Relaxed structures from a DFT study of these cases:
- Ti in place of one Al atom in the top plane of the Al/Ir-terminated IrAl(110) surface
- Ti in place of one Al atom 2.2 Å below the Al/Ir-terminated IrAl(110) surface
- Ti in place of one Al atom 4.4 Å below the Al/Ir-terminated IrAl(110) surface

They can include metastable forms, forms that only their symmetry keeps from distorting, and reference structures, such as a clean host or a free molecule. Many lattices were held, and may come from another functional. Learned potentials proposed many of the starting structures, and made any amorphous part.

A slab (23 Al, 24 Ir and 1 Ti atoms), relaxed in rev-vdW-DF2 with the first 16 atoms held:
48
Lattice="7.3646 0 0 -2.4549 6.9434 0 0 0 24.1" pbc="T T F"
Al 3.682 0 5.5
Ir 6.137 0.868 5.5
Al 1.227 1.736 5.5
Ir 3.682 2.604 5.5
Al -1.227 3.472 5.5
Ir 1.227 4.34 5.5
Al 3.682 5.207 5.5
Ir -1.227 6.075 5.5
Al 0 0 7.626
Ir 2.455 0.868 7.626
Al 4.91 1.736 7.626
Ir 0 2.604 7.626
Al 2.455 3.472 7.626
Ir 4.91 4.34 7.626
Al 0 5.207 7.626
Ir 2.455 6.075 7.626
Al 3.682 -0.001 9.739
Al 1.228 1.737 9.738
Ir 3.682 2.603 9.75
Al -1.228 3.471 9.739
Ir 1.227 4.339 9.75
Al 3.681 5.205 9.738
Ir 6.14 0.865 9.755
Ir -1.231 6.077 9.755
Al 0 0 11.899
Ir 2.461 0.878 11.86
Al 4.916 1.731 11.882
Ir 0.008 2.613 11.86
Al 2.455 3.471 11.907
Ir 4.902 4.33 11.86
Al -0.007 5.211 11.882
Ir 2.449 6.065 11.86
Ir 6.132 0.872 13.943
Ir -1.222 6.072 13.943
Al 3.682 0 14.022
Ir 3.683 2.603 13.986
Al -1.227 3.471 14.022
Ir 1.227 4.34 13.986
Al 1.221 1.727 14.054
Al 3.689 5.217 14.054
Ir 2.474 0.839 16.038
Ir -0.034 2.612 16.038
Ir 4.944 4.332 16.038
Ir 2.436 6.106 16.038
Ti 2.455 3.472 16.226
Al 0 0 16.261
Al 4.886 1.753 16.368
Al 0.024 5.191 16.368

A slab (23 Al, 24 Ir and 1 Ti atoms), relaxed in rev-vdW-DF2 with the first 16 atoms held:
48
Lattice="7.3646 0 0 -2.4549 6.9434 0 0 0 24.1" pbc="T T F"
Al 3.682 0 5.5
Ir 6.137 0.868 5.5
Al 1.227 1.736 5.5
Ir 3.682 2.604 5.5
Al -1.227 3.472 5.5
Ir 1.227 4.34 5.5
Al 3.682 5.207 5.5
Ir -1.227 6.075 5.5
Al 0 0 7.626
Ir 2.455 0.868 7.626
Al 4.91 1.736 7.626
Ir 0 2.604 7.626
Al 2.455 3.472 7.626
Ir 4.91 4.34 7.626
Al 0 5.207 7.626
Ir 2.455 6.075 7.626
Al 3.682 0 9.743
Al 1.232 1.732 9.736
Al -1.228 3.471 9.739
Al 3.677 5.211 9.735
Ir 6.137 0.869 9.753
Ir 3.683 2.604 9.753
Ir 1.226 4.339 9.752
Ir -1.228 6.074 9.752
Al 0 0.001 11.895
Ir 2.456 0.868 11.864
Al 4.914 1.743 11.905
Ir 0.007 2.599 11.851
Al 2.454 3.472 11.895
Ir 4.901 4.346 11.851
Al -0.005 5.201 11.905
Ir 2.453 6.077 11.864
Ir 6.135 0.855 13.967
Ir 3.67 2.598 13.967
Ir 1.24 4.347 13.967
Ir -1.226 6.09 13.967
Al 3.682 0 14.054
Al 1.207 1.75 14.054
Ti -1.228 3.472 14.131
Al 3.702 5.194 14.053
Ir 2.441 0.878 16.045
Ir 2.469 6.066 16.044
Ir 0.01 2.597 16.102
Ir 4.9 4.348 16.102
Al 0 0.001 16.338
Al 4.903 1.727 16.313
Al 2.454 3.472 16.338
Al 0.006 5.217 16.312

A slab (23 Al, 24 Ir and 1 Ti atoms), relaxed in rev-vdW-DF2 with the first 16 atoms held:
48
Lattice="7.3646 0 0 -2.4549 6.9434 0 0 0 24.1" pbc="T T F"
Al 3.682 0 5.5
Ir 6.137 0.868 5.5
Al 1.227 1.736 5.5
Ir 3.682 2.604 5.5
Al -1.227 3.472 5.5
Ir 1.227 4.34 5.5
Al 3.682 5.207 5.5
Ir -1.227 6.075 5.5
Al 0 0 7.626
Ir 2.455 0.868 7.626
Al 4.91 1.736 7.626
Ir 0 2.604 7.626
Al 2.455 3.472 7.626
Ir 4.91 4.34 7.626
Al 0 5.207 7.626
Ir 2.455 6.075 7.626
Al 3.684 0.001 9.739
Al 1.229 1.738 9.745
Al -1.226 3.473 9.739
Al 3.684 5.209 9.745
Ir 6.133 0.874 9.751
Ir 3.685 2.605 9.762
Ir 1.228 4.342 9.762
Ir -1.22 6.073 9.751
Ti 0.004 0.005 11.937
Ir 2.471 0.875 11.876
Al 4.924 1.732 11.908
Ir 0.003 2.62 11.876
Al 2.459 3.476 11.908
Ir 4.914 4.332 11.876
Al -0.007 5.22 11.908
Ir 2.447 6.077 11.876
Ir 6.136 0.879 13.995
Ir 3.694 2.608 13.964
Ir 1.229 4.351 13.964
Ir -1.215 6.078 13.995
Al 3.688 0.007 14.07
Al 1.238 1.749 14.072
Al -1.221 3.478 14.07
Al 3.684 5.208 14.072
Ir 2.467 0.875 16.061
Ir 0.006 2.616 16.061
Ir 4.922 4.347 16.061
Ir 2.46 6.088 16.062
Al 0.008 0.01 16.334
Al 2.464 3.481 16.319
Al 4.906 1.754 16.359
Al 0.02 5.208 16.358
